Relaxed point defects in Ca3Mg2Cu2P4 (P-3m1)

Each is one defect in a periodic cell, named by the atoms that it adds and removes. Nearby atoms may have rearranged, and its site needn't be the most stable one. Unless it was free, the lattice is the bulk crystal's, which may come from another functional.

One interstitial Al atom (AlCa21Cu14Mg14P28, charge +3), loosely relaxed in r2SCAN:
78
Lattice="8.2085 7.1088 0 -2.0521 10.6631 0 0 0 14.8267" pbc="T T T"
Cu 0.048 12.14 0.407
P 0.11 2.294 1.938
P 1.939 12.945 1.931
Cu -0.001 4.724 1.995
Cu 4.085 4.698 1.987
P 6.123 5.855 1.986
P 2.04 5.967 2.001
Cu 6.2 8.248 1.972
Cu 2.084 8.276 2.016
P 4.164 9.448 1.992
P 0.015 9.483 2.049
Cu 4.111 11.816 1.973
P 6.149 13.006 1.979
Cu 6.169 15.358 2.013
Al 0.003 11.764 2.752
Ca 2.047 3.816 4.013
Ca 7.936 6.915 4.037
Ca -0.011 7.089 3.983
Ca 4.116 7.082 3.962
Ca 2.337 10.475 4.042
Ca 6.167 10.65 3.964
Ca 4.11 14.17 3.966
P -0.001 11.814 5.34
P -0.004 4.732 5.735
P 4.105 4.724 5.73
P 6.146 8.268 5.737
P 4.123 11.823 5.737
P 6.136 15.361 5.747
P 2.067 8.259 5.755
Mg 0.026 2.335 6.471
Mg -0.005 9.479 6.471
Mg 2.023 12.994 6.468
Mg 2.052 5.913 6.586
Mg 6.132 5.891 6.59
Mg 4.122 9.449 6.595
Mg 6.156 13.007 6.571
Mg 0.001 4.721 8.4
Mg 4.091 4.718 8.402
Mg 2.056 8.286 8.409
Mg 6.167 8.271 8.4
Mg 4.104 11.834 8.396
Mg 6.152 15.385 8.398
Mg -0.001 11.826 8.464
P 0.021 2.341 9.144
P -0.005 9.485 9.15
P 2.029 13.003 9.139
P 2.044 5.913 9.215
P 6.15 5.901 9.206
P 4.114 9.471 9.21
P 6.151 13.016 9.201
Ca -0.034 7.121 10.941
Ca 4.111 7.108 10.938
Ca 2.045 3.551 10.97
Ca 8.185 7.095 10.975
Ca 2.065 10.657 10.976
Ca 6.173 10.655 10.955
Ca 4.08 14.19 10.957
Cu 6.124 5.912 12.845
Cu 2.031 5.998 12.775
Cu 4.128 9.468 12.844
Cu -0.002 2.382 12.938
P 4.104 4.744 12.883
P -0.02 4.756 12.886
P 2.05 8.301 12.898
P 6.164 8.286 12.92
Cu -0.018 9.474 12.91
P 4.103 11.843 12.927
Cu 6.133 13.035 12.872
P 6.146 15.387 12.907
P -0.012 11.836 12.99
Cu 2.02 13.034 12.952
Ca 2.033 3.988 14.741
Ca -0.025 7.115 14.82
Ca 4.12 7.113 14.816
Ca 2.242 10.508 14.798
Ca 6.153 10.665 14.812
Ca 4.115 14.196 14.819
Ca 5.995 17.627 14.801

One interstitial Al atom (AlCa21Cu14Mg14P28, charge +1), relaxed in r2SCAN:
78
Lattice="8.2085 7.1088 0 -2.0521 10.6631 0 0 0 14.8267" pbc="T T T"
P -0.002 2.367 1.913
Cu 0.008 4.731 1.918
Cu 4.107 4.705 1.914
P 2.054 5.91 1.925
P 6.151 5.903 1.913
Cu 2.078 8.267 1.911
Cu 6.156 8.281 1.9
P 0.013 9.463 1.912
P 4.112 9.465 1.931
Cu 0.027 11.83 1.897
Cu 4.115 11.828 1.921
P 2.052 13.013 1.93
P 6.153 13.023 1.932
Cu 6.167 15.365 1.901
Ca -2.048 10.648 3.653
Ca 2.022 3.542 3.82
Ca 0.025 7.125 3.824
Ca 4.121 7.061 3.82
Ca 2.083 10.629 3.836
Ca 6.159 10.682 3.837
Ca 4.082 14.19 3.841
P 4.006 4.63 5.653
P -0.045 4.849 5.653
P 6.26 8.218 5.679
P 2.192 8.256 5.654
P -0.105 11.762 5.678
P 4.106 11.842 5.678
P 6.151 15.513 5.67
Mg -0.002 2.609 6.549
Mg 5.927 5.784 6.547
Mg 2.043 5.912 6.498
Mg 0.219 9.328 6.548
Mg 4.199 9.472 6.514
Mg 2.003 12.938 6.512
Mg 6.106 13.103 6.513
Al -2.048 10.645 6.78
Mg 4.013 4.641 8.4
Mg -0.04 4.836 8.404
Mg 6.224 8.246 8.421
Mg 2.165 8.256 8.406
Mg -0.065 11.795 8.426
Mg 4.103 11.838 8.359
Mg 6.148 15.468 8.425
P 4.171 9.47 9.149
P 2.02 12.958 9.147
P 0.001 2.464 9.188
P 2.042 5.91 9.166
P 6.046 5.861 9.177
P 0.09 9.412 9.183
P 6.11 13.081 9.153
Ca 8.199 7.1 10.947
Ca 2.033 3.55 10.966
Ca 0 7.099 10.967
Ca 4.095 7.093 10.969
Ca 2.066 10.635 10.957
Ca 6.153 10.68 10.953
Ca 4.063 14.198 10.956
Cu -0.018 2.369 12.863
P -0.005 4.734 12.892
P 4.095 4.723 12.893
Cu 2.039 5.922 12.876
Cu 6.139 5.918 12.865
P 2.052 8.284 12.892
P 6.154 8.282 12.869
Cu -0.013 9.476 12.864
Cu 4.096 9.478 12.873
P -0.009 11.833 12.868
P 4.098 11.839 12.881
Cu 2.03 13.024 12.87
Cu 6.137 13.037 12.867
P 6.148 15.396 12.868
Ca 2.047 3.545 14.798
Ca 0.001 7.096 14.798
Ca 4.102 7.092 14.798
Ca 2.058 10.65 14.797
Ca 6.155 10.659 14.798
Ca 4.096 14.2 14.798
Ca 6.154 17.76 14.777

One interstitial Al atom (AlCa21Cu14Mg14P28, charge -1), loosely relaxed in r2SCAN:
78
Lattice="8.2085 7.1088 0 -2.0521 10.6631 0 0 0 14.8267" pbc="T T T"
Ca 0.069 7.047 0.022
Ca 4.049 7.123 0.018
Ca 2.159 10.656 0.036
P -0.379 9.713 0.538
Cu -0.06 11.78 1.852
Cu 6.202 15.526 1.851
P -0.005 2.39 2.005
Cu 0.024 4.734 1.984
Cu 4.123 4.694 1.984
P 2.101 5.881 1.978
P 6.133 5.943 1.989
Cu 6.143 8.327 2.017
P 4.173 9.505 1.975
Cu 4.165 11.894 1.981
P 2.058 12.98 1.993
P 6.206 13.104 2.007
Cu 2.219 8.223 2.198
Al 0.22 9.379 2.631
Ca 2.082 3.478 3.894
Ca 6.184 10.686 3.936
Ca 4.177 14.263 3.901
Ca 4.129 7.085 3.976
Ca 8.141 7.164 4.017
Ca 0.035 6.953 4.064
Ca 2.225 10.748 4.065
P 4.124 4.74 5.716
P 0.026 4.707 5.77
P 2.102 8.28 5.78
P 6.161 8.311 5.757
P 0.028 11.875 5.766
P 4.158 11.875 5.763
P 6.152 15.397 5.759
Mg 0.019 9.481 6.471
Mg 2.077 13.057 6.545
Mg 0.02 2.36 6.574
Mg 2.082 5.91 6.554
Mg 6.158 5.925 6.556
Mg 4.122 9.493 6.574
Mg 6.188 13.045 6.571
Mg 0.01 4.743 8.415
Mg 4.113 4.75 8.389
Mg 2.061 8.299 8.388
Mg 6.156 8.31 8.422
Mg 0.017 11.86 8.389
Mg 4.12 11.87 8.405
Mg 6.161 15.422 8.391
P 0.008 9.489 9.144
P 0.001 2.377 9.199
P 2.054 5.928 9.193
P 6.151 5.94 9.186
P 4.1 9.508 9.198
P 2.066 13.048 9.18
P 6.171 13.051 9.195
Ca 2.059 3.581 10.948
Ca 4.067 7.134 10.94
Ca 4.086 14.226 10.95
Ca -0.017 7.198 10.999
Ca -2.007 10.653 10.967
Ca 1.974 10.665 10.995
Ca 6.133 10.714 10.956
Cu -0.034 2.438 12.793
Cu 6.086 5.958 12.791
P 2.06 8.294 12.844
P 6.074 8.363 12.756
Cu 4.057 9.524 12.837
P -0.025 11.933 12.752
P 6.077 15.412 12.751
P -0.021 4.776 12.892
P 4.082 4.758 12.904
Cu 2.037 5.94 12.863
P 4.089 11.876 12.903
Cu 2.029 13.061 12.891
Cu 6.126 13.084 12.873
Cu -0.066 9.538 13.098
Ca 7.759 7.381 14.701
Ca 2.044 3.545 14.812
Ca 6.142 10.727 14.823
Ca 4.11 14.268 14.807

One interstitial Al atom (AlCa21Cu14Mg14P28, charge -3), loosely relaxed in r2SCAN:
78
Lattice="8.2085 7.1088 0 -2.0521 10.6631 0 0 0 14.8267" pbc="T T T"
Ca 4.108 7.101 0.024
Ca -0.022 7.243 0.004
Ca 6.291 10.611 0.004
Ca 3.985 14.106 0.002
Ca 2.058 3.812 0.114
Ca 7.997 6.955 0.092
Ca 2.31 10.537 0.122
Cu -0.017 11.833 1.758
Cu 4.109 4.716 2.042
Cu -0.016 4.76 2.016
P 6.12 5.904 2.033
Cu 2.05 8.28 2.045
Cu 6.161 8.279 2.043
Cu 4.146 11.821 2.028
P 6.143 13.028 1.977
Cu 6.132 15.356 2.003
P -0.041 2.394 2.135
P 2.042 5.948 2.051
P -0.025 9.431 2.14
P 4.128 9.452 2.059
P 2.069 13.034 2.141
Ca 2.035 3.485 3.896
Ca -0.025 7.1 3.931
Ca 4.1 7.093 3.92
Ca -2.008 10.672 3.893
Ca 1.986 10.688 3.894
Ca 6.161 10.657 3.934
Ca 4.102 14.192 3.928
P -0.007 4.744 5.699
P 4.087 4.729 5.683
P 2.05 8.29 5.682
P 6.152 8.267 5.686
P -0.012 11.836 5.736
P 4.111 11.828 5.694
P 6.132 15.382 5.7
Mg -0.009 2.367 6.497
Mg 2.044 5.922 6.475
Mg 6.138 5.904 6.479
Mg -0.021 9.464 6.495
Mg 4.104 9.461 6.474
Mg 2.048 13.011 6.491
Mg 6.148 13.021 6.506
Mg -0.01 4.75 8.342
Mg 4.093 4.724 8.316
Mg 2.053 8.29 8.315
Mg 6.158 8.27 8.318
Mg 4.131 11.831 8.338
Mg 6.137 15.37 8.344
Mg -0.004 11.833 8.472
P -0.043 2.384 9.077
P 2.052 5.939 9.113
P 6.125 5.895 9.118
P -0.011 9.414 9.073
P 4.122 9.451 9.109
P 2.096 13.034 9.069
P 6.155 13.02 9.163
Ca 2.057 3.666 10.887
Ca 8.102 7.022 10.893
Ca 4.107 7.104 10.949
Ca 2.163 10.607 10.879
Ca -0.012 7.18 10.979
Ca 6.243 10.631 10.971
Ca 4.043 14.151 10.98
P -0.007 11.837 11.836
Cu 0.145 2.307 12.945
P 0.025 4.745 12.873
P 4.082 4.723 12.863
Cu 6.105 5.883 12.861
Cu 2.042 5.986 12.86
P 2.073 8.313 12.863
P 6.194 8.273 12.874
Cu 4.168 9.465 12.858
P 4.131 11.817 12.853
Cu 6.161 13.028 12.867
P 6.149 15.392 12.874
Cu 0.016 9.626 12.951
Cu 1.944 12.945 12.981
Al 0.043 11.84 14.102

One interstitial Al atom (AlCa21Cu14Mg14P28, charge -2, atomic moments summing to 0.4 μB), loosely relaxed in r2SCAN:
78
Lattice="8.2085 7.1088 0 -2.0521 10.6631 0 0 0 14.8267" pbc="T T T"
Ca 2.048 3.51 0.01
Ca 0.056 7.057 0.044
Ca 4.049 7.123 0.033
Ca 6.142 10.719 0.005
Ca 4.136 14.282 0.002
Ca 2.137 10.664 0.052
P -0.377 9.703 0.561
Cu -0.042 11.754 1.895
Cu 6.224 15.518 1.884
P 0.002 2.388 1.996
Cu 0.026 4.726 1.972
Cu 4.132 4.697 1.966
P 2.099 5.875 1.97
P 6.137 5.953 1.984
Cu 6.149 8.328 2.018
P 4.164 9.496 1.973
Cu 4.162 11.881 1.962
P 2.068 13.001 1.959
P 6.191 13.082 1.969
Cu 2.212 8.214 2.199
Al 0.203 9.383 2.686
Ca 2.085 3.457 3.87
Ca 6.184 10.685 3.916
Ca 4.196 14.276 3.872
Ca 0.011 6.949 4.039
Ca 4.127 7.086 3.953
Ca 8.16 7.151 3.989
Ca 2.213 10.768 4.038
P 4.125 4.74 5.713
P 0.022 4.708 5.77
P 2.103 8.278 5.781
P 6.159 8.313 5.755
P 0.028 11.887 5.792
P 4.16 11.881 5.762
P 6.147 15.398 5.783
Mg 2.079 5.911 6.542
Mg 6.157 5.929 6.547
Mg 0.019 9.486 6.455
Mg 2.079 13.06 6.543
Mg 0.017 2.36 6.567
Mg 4.118 9.496 6.561
Mg 6.187 13.048 6.571
Mg 0.009 4.743 8.41
Mg 4.112 4.754 8.383
Mg 2.059 8.302 8.382
Mg 6.154 8.314 8.415
Mg 0.018 11.867 8.391
Mg 4.12 11.871 8.402
Mg 6.158 15.423 8.394
P 0.008 9.492 9.146
P -0.003 2.38 9.203
P 2.054 5.931 9.191
P 6.146 5.945 9.185
P 4.099 9.51 9.198
P 6.171 13.048 9.2
P 2.07 13.054 9.184
Ca 2.059 3.586 10.957
Ca 4.065 7.135 10.952
Ca -0.017 7.2 11.009
Ca -2.009 10.655 10.971
Ca 1.973 10.668 11.006
Ca 6.131 10.714 10.967
Ca 4.083 14.23 10.958
P -0.022 11.934 12.736
P 6.076 15.415 12.728
Cu -0.032 2.438 12.797
Cu 6.086 5.959 12.8
P 2.056 8.295 12.846
P 6.076 8.361 12.76
Cu 4.055 9.523 12.849
P -0.02 4.777 12.888
P 4.083 4.759 12.903
Cu 2.036 5.938 12.881
P 4.088 11.875 12.9
Cu 2.033 13.065 12.897
Cu 6.127 13.085 12.875
Cu -0.073 9.539 13.099
Ca 7.774 7.376 14.709

One interstitial Al atom (AlCa21Cu14Mg14P28, atomic moments summing to 0.3 μB), loosely relaxed in r2SCAN:
78
Lattice="8.2085 7.1088 0 -2.0521 10.6631 0 0 0 14.8267" pbc="T T T"
P -0.002 2.367 1.913
Cu 0.007 4.731 1.943
Cu 4.107 4.707 1.93
P 2.054 5.908 1.925
P 6.149 5.9 1.901
Cu 2.076 8.267 1.934
Cu 6.157 8.281 1.921
P 0.011 9.459 1.9
P 4.109 9.462 1.925
Cu 0.024 11.83 1.921
Cu 4.113 11.827 1.93
P 2.049 13.011 1.927
P 6.152 13.02 1.923
Cu 6.165 15.364 1.909
Ca -2.043 10.643 3.671
Ca 2.021 3.546 3.827
Ca 0.023 7.13 3.835
Ca 4.121 7.066 3.832
Ca 2.073 10.628 3.849
Ca 6.161 10.688 3.841
Ca 4.088 14.191 3.85
P 4.006 4.631 5.654
P -0.038 4.849 5.66
P 6.257 8.222 5.675
P 2.187 8.261 5.656
P -0.103 11.762 5.67
P 4.11 11.846 5.68
P 6.148 15.514 5.661
Mg 0.002 2.605 6.549
Mg 5.928 5.786 6.534
Mg 2.048 5.914 6.489
Mg 0.213 9.328 6.527
Mg 4.195 9.47 6.502
Mg 2.003 12.932 6.499
Mg 6.109 13.107 6.496
Al -2.049 10.656 6.748
Mg 4.101 11.842 8.347
Mg 4.015 4.644 8.387
Mg -0.038 4.843 8.398
Mg 6.238 8.246 8.41
Mg 2.168 8.265 8.392
Mg -0.079 11.795 8.415
Mg 6.147 15.479 8.41
P 4.179 9.474 9.146
P 2.013 12.958 9.142
P 6.108 13.086 9.145
P 0.001 2.478 9.205
P 2.046 5.917 9.165
P 6.047 5.861 9.179
P 0.092 9.411 9.182
Ca 4.062 14.198 10.949
Ca 6.149 17.759 10.943
Ca 2.033 3.554 10.964
Ca 0 7.1 10.962
Ca 4.096 7.094 10.962
Ca 2.065 10.633 10.951
Ca 6.154 10.684 10.951
Cu -0.017 2.366 12.864
P -0.004 4.732 12.891
P 4.094 4.72 12.889
Cu 2.039 5.92 12.878
Cu 6.138 5.915 12.866
P 2.055 8.278 12.887
P 6.155 8.28 12.868
Cu -0.011 9.471 12.869
Cu 4.096 9.475 12.874
P -0.009 11.828 12.866
P 4.098 11.836 12.878
Cu 2.03 13.02 12.873
Cu 6.137 13.035 12.871
P 6.149 15.392 12.864
Ca 2.045 3.539 14.81
Ca 0.002 7.089 14.81
Ca 4.101 7.088 14.81
Ca 2.052 10.642 14.81
Ca 6.157 10.655 14.81
Ca 4.095 14.196 14.808
Ca 6.155 17.753 14.791

One interstitial Al atom (AlCa21Cu14Mg14P28, charge +2, atomic moments summing to 0.4 μB), loosely relaxed in r2SCAN:
78
Lattice="8.2085 7.1088 0 -2.0521 10.6631 0 0 0 14.8267" pbc="T T T"
P -0.003 2.367 1.917
Cu 0.007 4.731 1.906
Cu 4.105 4.705 1.905
P 2.053 5.911 1.915
P 6.151 5.902 1.916
Cu 2.08 8.269 1.902
Cu 6.157 8.28 1.896
P 0.012 9.464 1.916
P 4.116 9.464 1.937
Cu 0.026 11.83 1.896
Cu 4.115 11.828 1.916
P 2.047 13.012 1.939
P 6.154 13.028 1.94
Cu 6.167 15.366 1.897
Ca -2.05 10.648 3.633
Ca 2.012 3.555 3.8
Ca 0.038 7.123 3.798
Ca 4.114 7.051 3.8
Ca 2.092 10.622 3.817
Ca 6.161 10.693 3.818
Ca 4.066 14.184 3.82
P 3.997 4.619 5.641
P -0.046 4.866 5.644
P 2.2 8.253 5.643
P 6.282 8.203 5.725
P -0.135 11.753 5.724
P 4.102 11.839 5.678
P 6.154 15.54 5.724
Mg -0.008 2.636 6.534
Mg 5.906 5.771 6.532
Mg 2.046 5.914 6.498
Mg 0.242 9.321 6.533
Mg 4.182 9.481 6.523
Mg 2.015 12.946 6.523
Mg 6.104 13.083 6.523
Al 6.156 17.755 6.726
Mg 4.023 4.656 8.403
Mg -0.026 4.826 8.406
Mg 2.151 8.254 8.407
Mg 6.169 8.273 8.44
Mg -0.017 11.827 8.442
Mg 4.102 11.839 8.369
Mg 6.153 15.407 8.443
P -0.002 2.419 9.147
P 6.094 5.882 9.141
P 0.051 9.435 9.144
P 2.047 5.913 9.173
P 4.142 9.48 9.165
P 2.037 12.98 9.165
P 6.122 13.05 9.167
Ca 2.037 3.549 10.982
Ca -0.001 7.099 10.983
Ca 4.094 7.094 10.983
Ca 2.061 10.643 10.976
Ca 6.15 10.672 10.975
Ca 4.077 14.198 10.975
Ca 6.147 17.762 10.969
Cu -0.017 2.367 12.869
P -0.006 4.73 12.885
P 4.098 4.724 12.884
Cu 2.039 5.922 12.877
Cu 6.14 5.917 12.87
P 2.05 8.284 12.884
P 6.153 8.281 12.867
Cu -0.013 9.477 12.868
Cu 4.094 9.477 12.875
P -0.008 11.834 12.866
P 4.099 11.838 12.887
Cu 2.033 13.024 12.873
Cu 6.138 13.035 12.873
P 6.149 15.395 12.867
Ca 2.047 3.544 14.793
Ca 0.002 7.097 14.793
Ca 4.102 7.092 14.793
Ca 2.058 10.65 14.796
Ca 6.153 10.658 14.797
Ca 4.097 14.199 14.797
Ca 6.155 17.759 14.776

One interstitial Co atom (Ca21CoCu14Mg14P28, charge +3, atomic moments summing to 1.9 μB), relaxed in r2SCAN:
78
Lattice="8.2085 7.1088 0 -2.0521 10.6631 0 0 0 14.8267" pbc="T T T"
Ca 2.053 10.664 0.001
Ca 6.155 10.664 0.002
Ca 4.103 14.216 0.002
P 0.005 2.363 1.945
P 2.058 5.917 1.932
P 6.164 5.914 1.944
P 0.008 9.474 1.943
P 4.115 9.468 1.949
P 6.162 13.031 1.95
Cu 4.1 4.744 1.957
Cu -0.001 4.751 1.956
Cu 2.056 8.299 1.956
Cu 6.158 8.298 1.954
Cu -0.003 11.855 1.955
Cu 4.103 11.855 1.961
P 2.054 13.023 1.951
Cu 6.158 15.413 1.955
Ca 2.035 3.551 3.906
Ca 0.01 7.126 3.904
Ca 4.119 7.094 3.905
Ca -2.048 10.663 3.928
Ca 2.059 10.66 3.912
Ca 6.16 10.667 3.912
Ca 4.103 14.216 3.914
P 4.065 4.701 5.654
P -0.012 4.792 5.656
P 2.104 8.278 5.654
P 6.205 8.263 5.733
P -0.057 11.818 5.739
P 4.103 11.848 5.677
P 6.16 15.465 5.737
Mg -0.009 2.481 6.466
Mg 2.051 5.924 6.484
Mg 6.06 5.866 6.464
Mg 0.099 9.425 6.467
Mg 4.114 9.486 6.49
Mg 2.049 13.018 6.491
Mg 6.143 13.04 6.49
Co -2.051 10.66 7.366
Mg 0.009 4.741 8.339
Mg 4.101 4.745 8.338
Mg 2.052 8.286 8.34
Mg 4.105 11.848 8.342
Mg 6.07 8.34 8.361
Mg 0.083 11.9 8.365
Mg 6.164 15.304 8.363
P -0.003 2.318 9.093
P 2.053 5.924 9.149
P 6.203 5.949 9.09
P -0.041 9.504 9.095
P 4.062 9.494 9.171
P 6.164 12.988 9.17
P 2.086 13.063 9.171
Ca 2.051 3.556 10.912
Ca -0.004 7.106 10.913
Ca 4.098 7.112 10.913
Ca 8.204 7.109 10.893
Ca 6.147 10.649 10.92
Ca 2.039 10.675 10.919
Ca 4.117 14.22 10.919
Cu -0.002 2.359 12.869
P -0.006 4.742 12.877
P 4.102 4.749 12.875
Cu 2.053 5.917 12.865
Cu 6.159 5.917 12.869
P 2.041 8.304 12.877
P 6.149 8.299 12.881
Cu -0.002 9.474 12.87
Cu 4.101 9.473 12.869
P -0.009 11.857 12.879
P 4.098 11.855 12.893
Cu 2.056 13.027 12.868
Cu 6.157 13.022 12.868
P 6.151 15.41 12.88
Ca 0 0 14.825
Ca 2.052 3.556 14.823
Ca 0.001 7.108 14.823
Ca 4.103 7.108 14.824

One interstitial Co atom (Ca21CoCu14Mg14P28, charge +1, atomic moments summing to 1.9 μB), loosely relaxed in r2SCAN:
78
Lattice="8.2085 7.1088 0 -2.0521 10.6631 0 0 0 14.8267" pbc="T T T"
Ca 8.196 7.116 0.005
Ca 2.037 10.671 0.002
Ca 6.144 10.669 0.002
Ca 4.093 14.227 0.002
Cu 0.001 4.743 1.949
Cu 4.101 4.732 1.949
P 2.044 5.932 1.94
Cu 2.058 8.29 1.949
Cu 6.163 8.284 1.949
P -0.013 2.378 1.953
P 6.147 5.927 1.95
P -0.009 9.489 1.955
P 4.098 9.484 1.963
Cu -0.008 11.845 1.953
Cu 4.106 11.847 1.956
P 2.037 13.037 1.965
P 6.148 13.046 1.967
Cu 6.159 15.409 1.953
Ca 2.024 3.563 3.86
Ca 0.007 7.129 3.861
Ca 4.106 7.099 3.86
Ca 8.198 7.116 3.908
Ca 2.049 10.663 3.867
Ca 6.152 10.671 3.868
Ca 4.088 14.226 3.868
P 4.053 4.713 5.655
P -0.023 4.795 5.658
P 2.089 8.286 5.657
P 6.197 8.266 5.747
P -0.073 11.826 5.748
P 4.092 11.857 5.676
P 6.147 15.481 5.752
Mg -0.024 2.476 6.457
Mg 2.037 5.932 6.481
Mg 6.055 5.879 6.455
Mg 0.078 9.438 6.459
Mg 4.097 9.494 6.483
Mg 2.039 13.031 6.482
Mg 6.134 13.044 6.482
Co 8.192 7.11 7.424
Mg -0.001 4.736 8.344
Mg 4.099 4.763 8.344
Mg 2.026 8.295 8.345
Mg 4.093 11.856 8.347
Mg 6.041 8.358 8.373
Mg 0.084 11.915 8.372
Mg 6.152 15.294 8.375
P -0.015 2.306 9.084
P 2.039 5.93 9.149
P 6.21 5.969 9.082
P -0.072 9.522 9.085
P 4.032 9.503 9.172
P 6.155 12.984 9.17
P 2.082 13.079 9.169
Ca 8.193 7.118 10.939
Ca 2.04 3.561 10.959
Ca -0.021 7.117 10.961
Ca 4.085 7.123 10.961
Ca 2.022 10.687 10.968
Ca 6.13 10.656 10.968
Ca 4.106 14.23 10.967
Cu -0.025 2.385 12.877
P -0.015 4.742 12.869
P 4.093 4.749 12.867
Cu 2.025 5.939 12.875
Cu 6.132 5.943 12.875
P 2.032 8.302 12.87
P 6.141 8.3 12.878
Cu -0.029 9.498 12.877
Cu 4.073 9.495 12.88
P -0.016 11.857 12.878
P 4.089 11.854 12.892
Cu 6.132 13.045 12.879
Cu 2.026 13.054 12.878
P 6.142 15.409 12.877
Ca 2.037 3.562 14.823
Ca -0.013 7.12 14.824
Ca 4.094 7.115 14.823

One interstitial Co atom (Ca21CoCu14Mg14P28, atomic moments summing to 1 μB), relaxed in r2SCAN:
78
Lattice="8.2085 7.1088 0 -2.0521 10.6631 0 0 0 14.8267" pbc="T T T"
Ca 2.051 3.56 0.001
Ca 0.008 7.107 0.001
Ca 4.102 7.105 0.003
Ca 2.06 10.658 0.004
Ca 6.156 10.669 0.004
Ca 4.1 14.212 0.005
P 0.002 2.387 1.909
Cu 0.014 4.743 1.95
P 6.144 5.913 1.912
Cu 6.152 8.295 1.935
P 0.021 9.468 1.909
Cu 0.034 11.844 1.926
Cu 6.169 15.371 1.928
Cu 4.105 4.722 1.951
P 2.055 5.924 1.962
Cu 2.077 8.28 1.952
P 4.106 9.482 1.962
Cu 4.115 11.84 1.961
P 2.057 13.031 1.961
P 6.159 13.028 1.957
Ca -2.04 10.658 3.641
Ca 2.026 3.543 3.878
Ca 0.01 7.135 3.881
Ca 4.125 7.089 3.876
Ca 2.062 10.655 3.891
Ca 6.168 10.674 3.885
Ca 4.099 14.215 3.887
P 4.05 4.672 5.689
P -0.033 4.819 5.689
P 6.246 8.242 5.696
P 2.124 8.293 5.695
P -0.091 11.804 5.703
P 4.115 11.846 5.695
P 6.155 15.501 5.701
Co 8.16 7.138 6.175
Mg 2.048 5.929 6.51
Mg 4.188 9.468 6.524
Mg 2.002 12.954 6.523
Mg 6.124 13.118 6.525
Mg 0.021 2.541 6.569
Mg 6.031 5.811 6.566
Mg 0.101 9.414 6.551
Mg 4.057 4.675 8.4
Mg -0.031 4.809 8.406
Mg 6.258 8.229 8.355
Mg 2.121 8.295 8.393
Mg -0.09 11.796 8.363
Mg 4.111 11.847 8.368
Mg 6.159 15.51 8.361
P 0 2.428 9.22
P 2.051 5.929 9.179
P 6.102 5.886 9.218
P 0.047 9.453 9.218
P 4.17 9.472 9.164
P 2.018 12.98 9.165
P 6.131 13.09 9.169
Ca 2.05 3.55 10.974
Ca -0.01 7.115 10.973
Ca 4.108 7.114 10.969
Ca 8.203 7.109 10.995
Ca 2.061 10.658 10.965
Ca 6.151 10.677 10.964
Ca 4.089 14.21 10.967
Cu -0.013 2.383 12.888
P -0.002 4.745 12.905
P 4.099 4.733 12.907
Cu 2.043 5.932 12.888
Cu 6.14 5.929 12.889
P 2.057 8.291 12.902
P 6.155 8.294 12.9
Cu -0.007 9.487 12.887
Cu 4.098 9.488 12.891
P 0.001 11.846 12.901
P 4.103 11.847 12.901
Cu 2.039 13.036 12.895
Cu 6.142 13.043 12.894
P 6.153 15.4 12.903
Ca 0 0 14.808

One interstitial Co atom (Ca21CoCu14Mg14P28, charge +2, atomic moments summing to 0.9 μB), relaxed in r2SCAN:
78
Lattice="8.2085 7.1088 0 -2.0521 10.6631 0 0 0 14.8267" pbc="T T T"
Co 0.005 0.013 1.935
P 0.008 2.303 1.925
Cu 0.015 4.711 1.934
Cu 4.12 4.766 1.934
P 2.055 5.91 1.931
P 6.228 5.937 1.92
Cu 2.026 8.289 1.935
Cu 6.084 8.329 1.929
P -0.031 9.5 1.933
P 4.086 9.479 1.934
Cu 0.063 11.877 1.93
Cu 4.114 11.853 1.931
P 2.078 13.038 1.932
P 6.176 13.019 1.931
Cu 6.181 15.353 1.931
Ca 2.074 3.551 3.943
Ca 0.007 7.088 3.947
Ca 4.101 7.115 3.942
Ca 2.068 10.664 3.945
Ca 6.155 10.659 3.944
Ca 4.118 14.208 3.943
Ca -2.042 10.658 4.329
P 0.008 4.735 5.677
P 4.108 4.737 5.675
P 2.057 8.288 5.676
P 6.136 8.306 5.736
P 4.111 11.845 5.679
P 0.035 11.858 5.739
P 6.159 15.366 5.739
Mg 0.007 2.394 6.54
Mg 2.056 5.919 6.499
Mg 6.133 5.907 6.539
Mg 0.028 9.457 6.54
Mg 4.085 9.486 6.52
Mg 2.079 13.044 6.52
Mg 6.162 13.003 6.521
Mg 0.009 4.74 8.357
Mg 4.104 4.736 8.357
Mg 2.06 8.283 8.357
Mg 6.153 8.297 8.369
Mg 0.018 11.848 8.369
Mg 4.11 11.844 8.355
Mg 6.16 15.386 8.369
P 2.056 5.919 9.14
P 0.007 2.372 9.156
P 6.153 5.919 9.156
P 0.009 9.469 9.156
P 4.097 9.48 9.152
P 2.067 13.036 9.153
P 6.161 13.016 9.153
Ca 2.064 3.562 10.9
Ca 0.005 7.089 10.899
Ca 4.088 7.11 10.899
Ca 2.062 10.666 10.899
Ca 6.147 10.666 10.899
Ca 4.104 14.205 10.9
Ca 6.156 17.768 10.857
Cu -0.005 2.405 12.768
Cu 2.049 5.925 12.829
Cu 6.117 5.91 12.768
P 6.133 8.304 12.798
Cu 0.024 9.459 12.768
Cu 4.089 9.487 12.816
P 0.029 11.856 12.798
Cu 2.059 13.037 12.818
Cu 6.15 13.022 12.816
P 6.158 15.367 12.794
P 0.005 4.743 12.856
P 4.097 4.731 12.861
P 2.062 8.284 12.858
P 4.108 11.844 12.866
Ca -2.05 10.654 14.365
Ca 2.067 3.551 14.736
Ca 0.008 7.09 14.735
Ca 4.098 7.11 14.739
Ca 2.064 10.657 14.735
Ca 6.157 10.662 14.735
Ca 4.112 14.209 14.735
